Relaxed point defects in ZnSbAlTe (Pmm2)

Each is one defect in a periodic cell, named by the atoms that it adds and removes. Nearby atoms may have rearranged, and its site needn't be the most stable one. Unless it was free, the lattice is the bulk crystal's, which may come from another functional.

One Te vacancy (Al12Sb12Te11Zn12, charge +2), relaxed in r2SCAN+rVV10:
47
Lattice="0 8.7128 -6.084 0 -8.7128 -6.084 -13.0025 0 0" pbc="T T T"
Zn -12.994 0.004 -12.164
Zn -4.333 0.001 -12.118
Al -10.835 -2.665 -9.535
Al -10.829 2.663 -9.532
Al -6.461 -2.215 -9.217
Al -2.208 -2.218 -9.217
Al -6.457 2.217 -9.217
Al -2.204 2.215 -9.219
Te -6.465 0.001 -7.68
Te -2.196 -0.001 -7.68
Te -10.834 -4.471 -7.626
Te -6.469 -4.374 -7.636
Te -2.192 -4.374 -7.635
Te -6.473 4.374 -7.635
Te -2.195 4.373 -7.637
Te -10.829 4.472 -7.63
Zn -8.671 -8.711 -6.084
Zn -8.611 -4.386 -6.073
Zn -0.051 -4.382 -6.07
Zn -8.611 4.389 -6.067
Zn -0.049 4.39 -6.08
Zn -4.331 -4.352 -5.999
Zn -4.332 0.001 -6.038
Zn -4.334 4.355 -5.999
Zn -8.267 0.004 -5.78
Zn -0.396 0.002 -5.777
Sb -4.331 -6.538 -4.658
Sb -12.997 -2.229 -4.656
Sb -8.673 -2.231 -4.663
Sb -4.336 -2.167 -4.655
Sb -12.993 2.237 -4.662
Sb -8.672 2.234 -4.658
Sb -4.333 2.17 -4.655
Sb -4.335 6.54 -4.657
Sb -8.609 -6.568 -4.646
Sb -0.05 -6.565 -4.643
Sb -8.611 6.57 -4.645
Sb -0.057 6.568 -4.646
Al -6.492 -2.178 -3.162
Al -2.18 -2.177 -3.161
Al -10.832 -2.099 -3.183
Al -10.835 2.102 -3.182
Al -6.488 2.178 -3.162
Al -2.175 2.179 -3.164
Te -10.834 0 -1.553
Te -6.501 0 -1.562
Te -2.163 0.002 -1.561

One Te vacancy (Al12Sb12Te11Zn12, charge -2), loosely relaxed in r2SCAN+rVV10:
47
Lattice="0 8.7128 -6.084 0 -8.7128 -6.084 -13.0025 0 0" pbc="T T T"
Zn -4.333 0 -12.116
Zn -12.954 -0.059 -12.003
Zn -8.709 0.068 -12.006
Sb -8.981 -1.964 -10.385
Sb -12.682 1.97 -10.38
Al -2.224 -2.266 -9.277
Al -6.439 2.268 -9.276
Al -6.613 -2.084 -9.219
Al -2.054 2.083 -9.224
Al -11.25 -1.88 -8.686
Al -10.42 1.879 -8.673
Te -2.025 -4.496 -7.681
Te -10.775 4.449 -7.652
Te -6.637 4.495 -7.68
Te -10.894 -4.45 -7.648
Te -6.52 -4.333 -7.639
Te -2.136 -0.117 -7.643
Te -6.525 0.117 -7.644
Te -2.147 4.335 -7.649
Zn -12.427 -0.529 -6.72
Zn -9.241 0.528 -6.71
Zn -4.25 -4.379 -6.128
Zn -4.332 0 -6.058
Zn -4.409 4.385 -6.129
Zn -8.752 -4.22 -5.983
Zn -12.925 4.225 -5.993
Zn -12.813 -4.58 -5.765
Zn -8.861 4.582 -5.76
Sb -8.798 -1.819 -4.952
Sb -12.867 1.823 -4.953
Sb -4.232 -6.513 -4.654
Sb -12.997 -2.219 -4.704
Sb -4.341 -2.197 -4.687
Sb -8.665 2.219 -4.696
Sb -4.321 2.2 -4.69
Sb -8.655 -6.417 -4.602
Sb -0.015 6.418 -4.613
Sb -4.434 6.515 -4.65
Al -6.632 -2.086 -3.34
Al -2.031 2.085 -3.344
Al -2.154 -2.189 -3.185
Al -10.806 -2.139 -3.234
Al -10.858 2.14 -3.231
Al -6.506 2.198 -3.182
Te -10.834 0 -1.552
Te -6.539 0.001 -1.565
Te -2.122 0.003 -1.566

One Te vacancy (Al12Sb12Te11Zn12, charge +1, atomic moments summing to 0.3 μB), loosely relaxed in r2SCAN+rVV10:
47
Lattice="0 8.7128 -6.084 0 -8.7128 -6.084 -13.0025 0 0" pbc="T T T"
Zn -4.332 0.012 -12.121
Al -10.832 -2.572 -9.491
Al -6.506 2.219 -9.276
Al -2.157 2.215 -9.266
Al -6.468 -2.207 -9.215
Al -2.19 -2.209 -9.217
Al -10.83 2.067 -9.074
Te -6.471 0.022 -7.686
Te -2.195 0.014 -7.683
Te -10.83 4.393 -7.671
Te -6.508 4.399 -7.66
Te -2.162 4.396 -7.654
Te -10.84 -4.435 -7.618
Te -6.502 -4.388 -7.636
Te -2.161 -4.392 -7.638
Zn -0.009 -8.656 -6.06
Zn -8.66 -8.65 -6.063
Zn -4.333 -4.353 -6.05
Zn -12.972 4.416 -6.095
Zn -8.694 4.426 -6.089
Zn -4.337 4.375 -6.065
Zn -8.661 -4.403 -6.026
Zn -0.021 -4.419 -6.018
Zn -4.335 0.007 -6.033
Zn -8.343 0.042 -5.83
Zn -0.31 0.025 -5.835
Sb -4.327 -6.517 -4.661
Sb -12.972 -2.214 -4.687
Sb -8.694 -2.202 -4.69
Sb -4.329 -2.171 -4.675
Sb -4.332 2.194 -4.686
Sb -12.979 2.259 -4.68
Sb -8.686 2.268 -4.672
Sb -4.33 6.536 -4.661
Sb -8.614 6.602 -4.652
Sb -0.045 6.591 -4.66
Sb -12.941 -6.554 -4.579
Sb -8.728 -6.541 -4.59
Al -10.831 -2.164 -3.164
Al -6.504 -2.154 -3.198
Al -2.159 -2.158 -3.193
Al -10.836 2.132 -3.166
Al -6.492 2.179 -3.191
Al -2.168 2.177 -3.196
Te -10.835 -0.004 -1.559
Te -6.497 0.012 -1.583
Te -2.167 0.012 -1.584

One Te vacancy (Al12Sb12Te11Zn12, charge -1, atomic moments summing to 0.4 μB), relaxed in r2SCAN+rVV10:
47
Lattice="0 8.7128 -6.084 0 -8.7128 -6.084 -13.0025 0 0" pbc="T T T"
Zn -4.333 0.002 -12.108
Zn -12.968 -0.029 -12.026
Zn -8.699 0.039 -12.019
Sb -8.906 -2.029 -10.452
Sb -12.761 2.033 -10.447
Al -2.206 -2.237 -9.244
Al -6.584 -2.121 -9.211
Al -2.085 2.12 -9.212
Al -6.46 2.24 -9.243
Al -11.097 -1.898 -8.743
Al -10.578 1.898 -8.739
Te -2.058 -4.491 -7.674
Te -10.801 4.425 -7.652
Te -2.124 4.386 -7.655
Te -6.603 4.49 -7.671
Te -10.871 -4.431 -7.643
Te -6.538 -4.387 -7.649
Te -2.085 -0.08 -7.627
Te -6.575 0.079 -7.63
Zn -12.376 -0.32 -6.622
Zn -9.268 0.333 -6.6
Zn -4.288 -4.398 -6.116
Zn -4.332 0 -6.054
Zn -4.37 4.401 -6.114
Zn -8.749 -4.285 -5.969
Zn -12.918 4.286 -5.966
Zn -12.878 -4.532 -5.861
Zn -8.793 4.539 -5.864
Sb -8.781 -1.907 -4.91
Sb -12.884 1.903 -4.908
Sb -12.962 -2.187 -4.758
Sb -4.345 -2.201 -4.702
Sb -8.703 2.199 -4.744
Sb -4.322 2.202 -4.703
Sb -8.684 -6.479 -4.556
Sb -4.263 -6.52 -4.632
Sb -12.989 6.484 -4.566
Sb -4.405 6.523 -4.631
Al -6.603 -2.086 -3.314
Al -2.062 2.086 -3.319
Al -2.146 -2.156 -3.227
Al -10.812 -2.145 -3.226
Al -10.855 2.145 -3.22
Al -6.518 2.158 -3.221
Te -10.833 -0.002 -1.553
Te -6.537 0.002 -1.565
Te -2.128 -0.001 -1.568

One Te vacancy (Al12Sb12Te11Zn12, charge -3, atomic moments summing to 0.4 μB), relaxed in r2SCAN+rVV10:
47
Lattice="0 8.7128 -6.084 0 -8.7128 -6.084 -13.0025 0 0" pbc="T T T"
Zn -4.333 0.002 -12.112
Zn -12.965 -0.031 -11.999
Zn -8.706 0.038 -11.997
Sb -12.907 -2.218 -10.604
Sb -8.776 2.211 -10.581
Sb -8.895 -2.066 -10.469
Sb -12.774 2.068 -10.465
Al -2.163 -2.208 -9.265
Al -6.505 2.213 -9.262
Al -6.567 -2.125 -9.237
Al -2.103 2.127 -9.243
Al -11.016 -1.793 -8.597
Al -10.671 1.773 -8.571
Te -10.865 -4.434 -7.653
Te -2.07 -4.438 -7.659
Te -10.803 4.428 -7.657
Te -6.592 4.445 -7.658
Te -2.116 4.372 -7.655
Te -6.547 -4.365 -7.64
Te -2.122 -0.053 -7.642
Te -6.526 0.056 -7.641
Zn -12.335 -0.255 -6.861
Zn -9.296 0.259 -6.839
Zn -4.301 -4.362 -6.108
Zn -4.326 0.005 -6.09
Zn -4.357 4.372 -6.113
Zn -8.776 -4.318 -5.916
Zn -12.898 4.311 -5.927
Zn -12.868 -4.47 -5.829
Zn -8.802 4.47 -5.828
Sb -8.766 -1.912 -4.902
Sb -12.9 1.911 -4.894
Sb -12.966 -2.083 -4.791
Sb -8.694 2.086 -4.778
Sb -4.342 -2.175 -4.675
Sb -4.323 2.185 -4.675
Sb -4.301 -6.507 -4.647
Sb -4.371 6.511 -4.644
Al -6.621 -2.123 -3.297
Al -2.043 2.13 -3.298
Al -10.824 -2.155 -3.232
Al -2.109 -2.166 -3.227
Al -10.842 2.151 -3.227
Al -6.552 2.179 -3.22
Te -10.836 -0.002 -1.556
Te -6.539 0.001 -1.558
Te -2.125 0.005 -1.561

One Sb vacancy (Al12Sb11Te12Zn12, charge +3), relaxed in r2SCAN+rVV10:
47
Lattice="0 8.7128 -6.084 0 -8.7128 -6.084 -13.0025 0 0" pbc="T T T"
Zn -8.629 -0.053 -12.129
Zn -4.369 -0.056 -12.12
Sb -13.001 -2.144 -10.646
Al -10.757 -2.173 -9.284
Al -2.238 -2.172 -9.278
Al -6.502 2.178 -9.275
Al -6.495 -2.187 -9.215
Al -10.285 2.178 -8.855
Al -2.714 2.177 -8.855
Te -10.773 -4.37 -7.681
Te -2.224 -4.37 -7.678
Te -6.501 0.015 -7.668
Te -6.502 4.342 -7.671
Te -6.499 -4.372 -7.647
Te -10.855 -0.041 -7.604
Te -2.144 -0.038 -7.6
Te -10.848 4.394 -7.599
Te -2.139 4.395 -7.605
Zn -13 -3.907 -6.436
Zn -8.628 -4.3 -6.035
Zn -4.369 -4.299 -6.035
Zn -8.624 0.012 -6.029
Zn -4.38 0.012 -6.025
Zn -8.615 4.343 -6.018
Zn -4.373 4.345 -6.04
Zn -12.999 -0.007 -5.949
Zn -12.999 4.371 -5.949
Sb -8.658 -6.536 -4.75
Sb -4.343 -6.533 -4.747
Sb -8.623 -2.16 -4.662
Sb -4.382 -2.161 -4.661
Sb -8.65 2.175 -4.659
Sb -4.347 2.183 -4.665
Sb -8.614 6.522 -4.663
Sb -4.376 6.512 -4.667
Sb -13.001 -2.21 -4.566
Sb -13 2.181 -4.633
Al -10.763 -2.188 -3.195
Al -2.24 -2.185 -3.2
Al -10.819 2.176 -3.211
Al -6.497 2.178 -3.169
Al -2.18 2.178 -3.212
Al -6.503 -2.169 -3.132
Te -10.776 0.01 -1.596
Te -6.496 0.017 -1.564
Te -2.226 0.012 -1.596
Zn 0 -0.439 -0.343

One Sb vacancy (Al12Sb11Te12Zn12, charge -3), relaxed in r2SCAN+rVV10:
47
Lattice="0 8.7128 -6.084 0 -8.7128 -6.084 -13.0025 0 0" pbc="T T T"
Zn -4.282 0.019 -12.107
Sb -0.048 -1.832 -10.796
Sb -4.099 2.119 -10.607
Sb -8.896 2.229 -10.61
Al -1.416 1.907 -9.476
Al -11.599 2.465 -9.487
Al -6.5 2.175 -9.405
Al -6.492 -2.204 -9.268
Al -10.907 -2.105 -9.263
Al -2.115 -2.244 -9.196
Te -10.846 -4.34 -7.704
Te -6.506 -0.003 -7.693
Te -10.898 0.084 -7.717
Te -2.117 4.275 -7.719
Te -6.498 4.353 -7.692
Te -2.041 -4.454 -7.616
Te -6.464 -4.377 -7.617
Te -2.156 -0.087 -7.602
Te -10.846 4.441 -7.603
Zn -8.727 0.004 -6.112
Zn -4.277 4.346 -6.109
Zn -8.762 -8.601 -6.021
Zn -4.224 -4.466 -6.002
Zn -8.705 -4.388 -6.027
Zn -12.967 -0.183 -5.993
Zn -4.341 -0.031 -6.049
Zn -8.662 4.397 -6.04
Zn -0.036 4.559 -5.999
Zn -0.384 -7.756 -5.645
Zn -12.611 -5.262 -5.637
Sb -12.953 -2.513 -4.712
Sb -8.701 -2.153 -4.659
Sb -4.313 -2.215 -4.656
Sb -13 2.185 -4.738
Sb -8.656 2.181 -4.687
Sb -4.341 2.173 -4.681
Sb -4.297 6.498 -4.652
Sb -8.686 6.582 -4.654
Al -2.096 -2.251 -3.178
Al -6.507 -2.162 -3.187
Al -10.841 2.192 -3.2
Al -6.5 2.173 -3.169
Al -2.155 2.156 -3.196
Al -10.878 -2.117 -3.113
Te -2.143 -0.024 -1.615
Te -6.517 0.009 -1.536
Te -10.948 0.089 -1.539

One Sb vacancy (Al12Sb11Te12Zn12, charge +1), relaxed in r2SCAN+rVV10:
47
Lattice="0 8.7128 -6.084 0 -8.7128 -6.084 -13.0025 0 0" pbc="T T T"
Zn -8.661 0.052 -12.019
Zn -4.346 0.05 -12.014
Sb -13.001 -2.149 -10.626
Sb -8.914 2.186 -10.611
Sb -4.081 2.181 -10.607
Al -11.442 2.177 -9.268
Al -6.498 2.175 -9.274
Al -1.554 2.176 -9.268
Al -6.496 -2.227 -9.229
Al -10.774 -2.132 -9.234
Al -2.218 -2.128 -9.222
Te -10.777 -4.374 -7.673
Te -2.21 -4.376 -7.674
Te -6.504 -0.017 -7.672
Te -6.493 4.369 -7.676
Te -6.494 -4.393 -7.586
Te -10.889 0.019 -7.637
Te -2.117 0.027 -7.627
Te -10.871 4.33 -7.635
Te -2.12 4.334 -7.648
Zn -12.997 -3.931 -6.396
Zn -8.665 0.031 -6.068
Zn -4.352 0.037 -6.064
Zn -8.647 4.331 -6.066
Zn -4.332 4.34 -6.069
Zn -4.336 -4.408 -5.951
Zn -13 -0.066 -5.994
Zn 0.001 4.425 -6.017
Zn -8.647 -4.404 -5.95
Sb -8.655 -2.155 -4.676
Sb -4.356 -2.155 -4.681
Sb -12.998 2.185 -4.691
Sb -8.638 2.178 -4.652
Sb -4.359 2.19 -4.653
Sb -8.645 6.512 -4.67
Sb -4.342 6.512 -4.667
Sb 0.001 -2.217 -4.537
Al -2.231 -2.224 -3.153
Al -10.836 2.177 -3.225
Al -2.16 2.175 -3.227
Al -10.776 -2.227 -3.141
Al -6.504 -2.131 -3.146
Al -6.498 2.173 -3.124
Te -10.782 0.016 -1.584
Te -2.229 0.015 -1.587
Te -6.5 0.031 -1.489
Zn -0.005 -0.419 -0.308

One Sb vacancy (Al12Sb11Te12Zn12, charge -1), relaxed in r2SCAN+rVV10:
47
Lattice="0 8.7128 -6.084 0 -8.7128 -6.084 -13.0025 0 0" pbc="T T T"
Zn -0.696 0.435 -11.284
Al -2.009 1.858 -9.624
Al -10.969 2.503 -9.598
Al -6.472 -2.198 -9.331
Al -2.142 -2.346 -9.166
Al -10.889 -2.141 -9.238
Al -6.491 2.171 -9.239
Te -10.936 0.203 -7.863
Te -2.064 4.149 -7.868
Te -6.476 -4.339 -7.687
Te -2.194 -0.076 -7.68
Te -6.501 -0.031 -7.673
Te -10.797 4.438 -7.662
Te -6.493 4.38 -7.682
Te -10.865 -4.357 -7.607
Te -2.023 -4.477 -7.521
Zn -4.245 4.299 -6.154
Zn -8.726 -8.668 -6.073
Zn -4.28 -4.392 -6.087
Zn -8.648 -4.317 -6.076
Zn -12.988 -0.017 -6.106
Zn -8.758 0.056 -6.149
Zn -0.015 4.388 -6.102
Zn -4.352 8.666 -6.075
Zn -4.329 -0.022 -6.033
Zn -8.653 4.39 -6.027
Zn -12.282 -4.785 -5.153
Sb -4.378 -6.576 -4.694
Sb -8.611 -6.49 -4.683
Sb -12.955 -2.249 -4.68
Sb -4.302 -2.21 -4.658
Sb -8.745 -2.108 -4.695
Sb -13.001 2.184 -4.675
Sb -8.686 2.189 -4.674
Sb -4.317 2.172 -4.674
Sb -4.26 6.458 -4.698
Sb -8.698 6.571 -4.652
Sb -0.047 6.611 -4.675
Al -6.528 -2.159 -3.25
Al -2.112 -2.222 -3.158
Al -6.502 2.173 -3.198
Al -10.864 -2.011 -3.076
Al -10.839 2.18 -3.139
Al -2.163 2.177 -3.143
Te -6.527 -0.023 -1.594
Te -2.141 -0.005 -1.531
Te -10.978 0.121 -1.428

One Sb vacancy (Al12Sb11Te12Zn12, charge -2, atomic moments summing to 0.4 μB), relaxed in r2SCAN+rVV10:
47
Lattice="0 8.7128 -6.084 0 -8.7128 -6.084 -13.0025 0 0" pbc="T T T"
Zn -0.627 0.289 -11.464
Al -1.815 1.957 -9.904
Al -10.917 2.437 -9.469
Al -6.455 -2.152 -9.304
Al -6.457 2.199 -9.275
Al -2.12 -2.289 -9.192
Al -10.84 -2.201 -9.243
Te -2.103 0.033 -7.793
Te -10.883 0.119 -7.808
Te -2.121 4.251 -7.778
Te -6.509 -4.325 -7.696
Te -6.477 0.019 -7.666
Te -6.462 4.405 -7.699
Te -2.056 -4.429 -7.577
Te -10.941 -4.345 -7.611
Te -10.755 4.451 -7.605
Zn -8.737 -8.651 -6.071
Zn -4.299 -4.379 -6.124
Zn -8.734 -4.301 -6.115
Zn -12.99 -0.131 -6.097
Zn -8.731 0.045 -6.131
Zn -4.238 0.014 -6.101
Zn -0.026 4.326 -6.094
Zn -4.236 4.379 -6.114
Zn -8.601 4.411 -6.021
Sb -8.614 -6.463 -4.686
Sb -4.329 -6.544 -4.708
Sb -12.973 -2.407 -4.667
Sb -4.277 -2.181 -4.712
Sb -8.743 -2.115 -4.684
Sb -12.987 2.104 -4.694
Sb -8.679 2.198 -4.681
Sb -4.316 2.199 -4.707
Sb -4.265 6.535 -4.683
Sb -0.001 6.527 -4.678
Sb -8.653 6.596 -4.654
Zn -12.891 -5.129 -4.426
Al -6.503 -2.146 -3.284
Al -6.494 2.191 -3.217
Al -2.161 2.216 -3.179
Al -2.123 -2.205 -3.146
Al -10.883 -2.037 -3.08
Al -10.836 2.226 -3.137
Te -6.549 -0.007 -1.62
Te -2.188 0.016 -1.597
Te -10.989 0.129 -1.44
Zn -4.372 0.003 -0.019

One Sb vacancy (Al12Sb11Te12Zn12, charge -4, atomic moments summing to 0.4 μB), relaxed in r2SCAN+rVV10:
47
Lattice="0 8.7128 -6.084 0 -8.7128 -6.084 -13.0025 0 0" pbc="T T T"
Zn -4.266 0.056 -12.098
Sb -0.016 -1.9 -10.792
Sb -8.903 2.206 -10.608
Sb -4.094 2.155 -10.601
Al -1.357 2.08 -9.622
Al -11.653 2.303 -9.636
Al -6.501 2.177 -9.438
Al -6.503 -2.185 -9.268
Al -10.896 -2.152 -9.23
Al -2.108 -2.211 -9.204
Te -10.886 -4.367 -7.67
Te -10.875 0.029 -7.687
Te -6.497 0.009 -7.685
Te -2.144 -0.033 -7.655
Te -6.495 4.343 -7.685
Te -2.133 4.328 -7.689
Te -10.858 4.39 -7.656
Te -6.482 -4.372 -7.633
Te -2.068 -4.422 -7.626
Zn -8.723 -0.017 -6.097
Zn -4.291 -0.034 -6.074
Zn -8.706 4.385 -6.077
Zn -4.276 4.368 -6.083
Zn -8.746 -8.616 -6.019
Zn -8.727 -4.414 -6.034
Zn -4.245 -4.447 -6.011
Zn -12.992 -0.162 -5.999
Zn -0.013 4.522 -5.997
Zn -0.169 -7.829 -5.522
Zn -12.83 -5.209 -5.533
Sb -12.983 -2.449 -4.704
Sb -8.695 -2.178 -4.654
Sb -4.306 -2.203 -4.651
Sb -13.001 2.179 -4.727
Sb -8.665 2.179 -4.688
Sb -4.331 2.171 -4.681
Sb -8.693 6.558 -4.659
Sb -4.305 6.53 -4.644
Al -6.501 -2.177 -3.185
Al -10.845 2.183 -3.182
Al -6.499 2.173 -3.183
Al -2.15 2.164 -3.177
Al -2.104 -2.201 -3.143
Al -10.885 -2.146 -3.119
Te -2.11 0.006 -1.573
Te -6.502 0.008 -1.544
Te -10.925 0.061 -1.542

One Zn vacancy (Al12Sb12Te12Zn11, charge -2), loosely relaxed in r2SCAN+rVV10:
47
Lattice="0 8.7128 -6.084 0 -8.7128 -6.084 -13.0025 0 0" pbc="T T T"
Al -10.939 -2.193 -9.282
Al -6.5 -2.182 -9.277
Al -2.067 -2.198 -9.281
Al -10.934 2.205 -9.284
Al -6.499 2.184 -9.277
Al -2.061 2.197 -9.285
Te -6.498 -4.362 -7.652
Te -6.498 0.001 -7.651
Te -6.501 4.364 -7.65
Te -10.867 -4.369 -7.649
Te -2.132 -4.372 -7.647
Te -10.828 0.008 -7.649
Te -2.17 0 -7.648
Te -10.866 4.376 -7.647
Te -2.132 4.372 -7.65
Zn -8.699 -4.372 -6.051
Zn -4.3 -4.378 -6.046
Zn -13.001 0.002 -6.031
Zn -8.68 0.003 -6.031
Zn -4.319 0.002 -6.031
Zn -8.699 4.384 -6.043
Zn -4.301 4.379 -6.048
Zn 0 -4.487 -5.878
Zn 0.001 4.493 -5.878
Sb -12.997 -6.821 -4.776
Sb -0.003 6.826 -4.773
Sb -8.677 -2.187 -4.657
Sb -4.323 -2.19 -4.658
Sb 0.001 -2.194 -4.651
Sb -13.001 2.2 -4.652
Sb -8.675 2.193 -4.657
Sb -4.322 2.192 -4.657
Sb -4.3 -6.55 -4.642
Sb -8.696 -6.542 -4.643
Sb -4.303 6.55 -4.643
Sb -8.7 6.556 -4.64
Al -6.499 -2.167 -3.18
Al -6.498 2.167 -3.181
Al -10.837 -2.115 -3.133
Al -2.163 -2.118 -3.133
Al -10.836 2.122 -3.135
Al -2.162 2.117 -3.132
Te -6.5 0.001 -1.555
Te -10.928 0.006 -1.525
Te -2.069 -0.001 -1.523
Zn -8.745 0.007 -0.008
Zn -4.255 0.001 -0.01

One Zn vacancy (Al12Sb12Te12Zn11, charge -1, atomic moments summing to 0.5 μB), relaxed in r2SCAN+rVV10:
47
Lattice="0 8.7128 -6.084 0 -8.7128 -6.084 -13.0025 0 0" pbc="T T T"
Sb -13.001 -1.843 -10.76
Sb 0.001 1.827 -10.779
Al -6.498 -2.182 -9.277
Al -6.502 2.186 -9.281
Al -2.134 -2.154 -9.236
Al -10.859 -2.13 -9.239
Al -2.129 2.139 -9.247
Al -10.876 2.164 -9.246
Te -10.857 -4.361 -7.671
Te -6.5 -4.354 -7.65
Te -2.139 -4.381 -7.664
Te -6.501 0.004 -7.672
Te -10.856 4.384 -7.667
Te -6.498 4.355 -7.65
Te -2.146 4.365 -7.673
Te -10.815 0.014 -7.594
Te -2.182 -0.002 -7.593
Zn -12.993 -4.534 -5.976
Zn -8.692 -4.356 -6.049
Zn -4.308 -4.369 -6.049
Zn -13 0.004 -5.977
Zn -8.638 0.007 -6.021
Zn -4.362 0 -6.023
Zn -8.69 4.376 -6.049
Zn -4.307 4.363 -6.047
Zn -0.006 4.539 -5.983
Sb -4.313 -6.552 -4.66
Sb -8.691 -6.541 -4.663
Sb -13 -2.256 -4.654
Sb -8.666 -2.181 -4.656
Sb -4.34 -2.19 -4.661
Sb -8.659 2.198 -4.66
Sb -4.333 2.186 -4.655
Sb 0.001 2.263 -4.652
Sb -4.311 6.547 -4.661
Sb -8.685 6.558 -4.66
Al -6.501 -2.174 -3.168
Al -10.829 -2.106 -3.151
Al -2.177 -2.127 -3.16
Al -10.823 2.132 -3.159
Al -6.498 2.175 -3.168
Al -2.169 2.109 -3.15
Te -6.5 0.001 -1.558
Te -10.932 0.016 -1.541
Te -2.066 -0.015 -1.539
Zn -8.739 0.007 -0.024
Zn -4.262 -0.001 -0.024

One Al vacancy (Al11Sb12Te12Zn12, charge -3), relaxed in r2SCAN+rVV10:
47
Lattice="0 8.7128 -6.084 0 -8.7128 -6.084 -13.0025 0 0" pbc="T T T"
Zn -4.329 0.018 -12.131
Zn -8.66 0.138 -12.01
Zn -0.003 0.128 -12.015
Sb -12.69 2.179 -10.521
Sb -8.976 2.189 -10.517
Al -6.631 2.18 -9.397
Al -2.033 2.173 -9.399
Al -6.522 -2.17 -9.258
Al -2.145 -2.174 -9.258
Al -10.833 -2.149 -9.163
Te -6.511 -4.365 -7.654
Te -2.145 -4.365 -7.651
Te -10.835 0.029 -7.713
Te -6.52 0.012 -7.668
Te -2.142 0.008 -7.668
Te -10.832 4.318 -7.726
Te -6.51 4.345 -7.669
Te -2.151 4.339 -7.669
Te -10.829 -4.378 -7.639
Zn -12.891 -0.046 -6.072
Zn -8.778 -0.045 -6.072
Zn -4.331 -0.003 -6.095
Zn -12.89 4.402 -6.088
Zn -8.773 4.406 -6.087
Zn -4.332 4.356 -6.079
Zn -4.33 -4.382 -6.048
Zn -13 -4.477 -5.927
Zn -8.65 -4.478 -5.931
Sb -4.332 -2.174 -4.668
Sb -12.986 2.181 -4.7
Sb -8.679 2.184 -4.7
Sb -4.33 2.173 -4.669
Sb -4.334 6.529 -4.661
Sb -12.98 6.55 -4.65
Sb -8.689 6.555 -4.652
Sb -4.332 -6.538 -4.63
Sb -12.979 -2.194 -4.641
Sb -8.682 -2.195 -4.646
Al -6.515 -2.186 -3.173
Al -2.148 -2.191 -3.173
Al -10.832 2.177 -3.163
Al -6.52 2.175 -3.193
Al -2.141 2.176 -3.191
Al -10.829 -2.209 -3.079
Te -10.831 0.021 -1.553
Te -6.514 0.007 -1.565
Te -2.148 0.003 -1.568

One Al vacancy (Al11Sb12Te12Zn12, charge -2, atomic moments summing to 0.5 μB), relaxed in r2SCAN+rVV10:
47
Lattice="0 8.7128 -6.084 0 -8.7128 -6.084 -13.0025 0 0" pbc="T T T"
Zn -8.705 0.039 -12.062
Zn -4.332 0.013 -12.112
Zn -12.983 0.056 -12.052
Sb -12.743 2.181 -10.635
Al -6.518 -2.18 -9.251
Al -2.142 -2.185 -9.255
Al -6.628 2.177 -9.3
Al -2.032 2.178 -9.304
Al -10.834 -2.136 -9.167
Te -10.829 4.292 -7.753
Te -10.829 -4.367 -7.655
Te -2.136 -0.005 -7.65
Te -10.834 0.061 -7.75
Te -6.525 4.36 -7.651
Te -6.507 -4.373 -7.637
Te -2.143 -4.372 -7.63
Te -6.527 -0.002 -7.646
Te -2.134 4.356 -7.648
Zn -12.876 -0.027 -6.083
Zn -8.795 -0.026 -6.083
Zn -4.331 0.002 -6.074
Zn -12.866 4.384 -6.083
Zn -8.789 4.388 -6.087
Zn -4.331 4.354 -6.074
Zn -12.965 -4.398 -5.965
Zn -8.681 -4.395 -5.969
Zn -4.329 -4.385 -6.026
Sb -4.334 -2.173 -4.655
Sb -12.987 2.179 -4.69
Sb -8.676 2.182 -4.692
Sb -4.331 2.178 -4.658
Sb -4.332 6.522 -4.65
Sb -8.911 -6.534 -4.565
Sb -4.333 -6.541 -4.605
Sb -12.977 -2.167 -4.638
Sb -8.687 -2.164 -4.641
Sb -12.975 6.528 -4.645
Sb -8.689 6.527 -4.641
Al -6.519 -2.174 -3.168
Al -2.149 -2.179 -3.169
Al -10.83 2.178 -3.172
Al -6.521 2.174 -3.183
Al -2.141 2.178 -3.183
Al -10.83 -2.222 -3.084
Te -10.84 0.01 -1.574
Te -2.152 0.011 -1.554
Te -6.517 0.013 -1.545

One interstitial Te atom (Al12Sb12Te13Zn12, charge -2), loosely relaxed in r2SCAN+rVV10:
49
Lattice="0 8.7128 -6.084 0 -8.7128 -6.084 -13.0025 0 0" pbc="T T T"
Zn -12.947 -0.034 -12.102
Zn -4.448 -0.083 -12.032
Zn -8.673 0.001 -12.038
Al -10.616 -2.526 -9.493
Al -2.045 -2.193 -9.267
Al -6.42 2.168 -9.338
Al -2.093 2.177 -9.295
Al -6.474 -2.229 -9.224
Al -10.833 2.146 -9.1
Te -10.562 -0.477 -8.034
Te -10.581 4.816 -8.045
Te -10.795 -4.447 -7.66
Te -6.389 0.028 -7.72
Te -2.198 0.018 -7.692
Te -6.388 4.317 -7.731
Te -2.204 4.335 -7.685
Te -6.552 -4.402 -7.638
Te -2.271 -4.19 -7.457
Te -11.877 2.161 -6.744
Zn -8.656 0.046 -6.319
Zn -8.662 4.311 -6.346
Zn -8.689 -4.363 -5.965
Zn -12.962 -4.298 -6.022
Zn -4.301 0.021 -6.024
Zn -4.317 4.333 -6.023
Zn -4.46 -4.271 -5.942
Zn -0.282 4.115 -5.824
Zn -0.357 0.282 -5.748
Sb -8.461 -2.042 -4.844
Sb -8.876 2.187 -4.811
Sb -8.458 6.388 -4.849
Sb -12.915 -6.522 -4.683
Sb -4.263 -6.532 -4.72
Sb -12.914 -2.034 -4.731
Sb -12.901 6.408 -4.736
Sb -8.679 -6.535 -4.575
Sb -4.287 -2.111 -4.574
Sb -4.433 2.176 -4.575
Sb -4.29 6.468 -4.581
Sb -0.522 2.22 -3.989
Al -10.624 -1.835 -3.407
Al -6.712 2.176 -3.261
Al -2.048 -2.175 -3.171
Al -11.012 2.172 -3.196
Al -6.474 -2.134 -3.14
Al -2.624 2.184 -2.637
Te -6.549 0.04 -1.554
Te -10.781 0.084 -1.571
Te -2.253 -0.154 -1.377
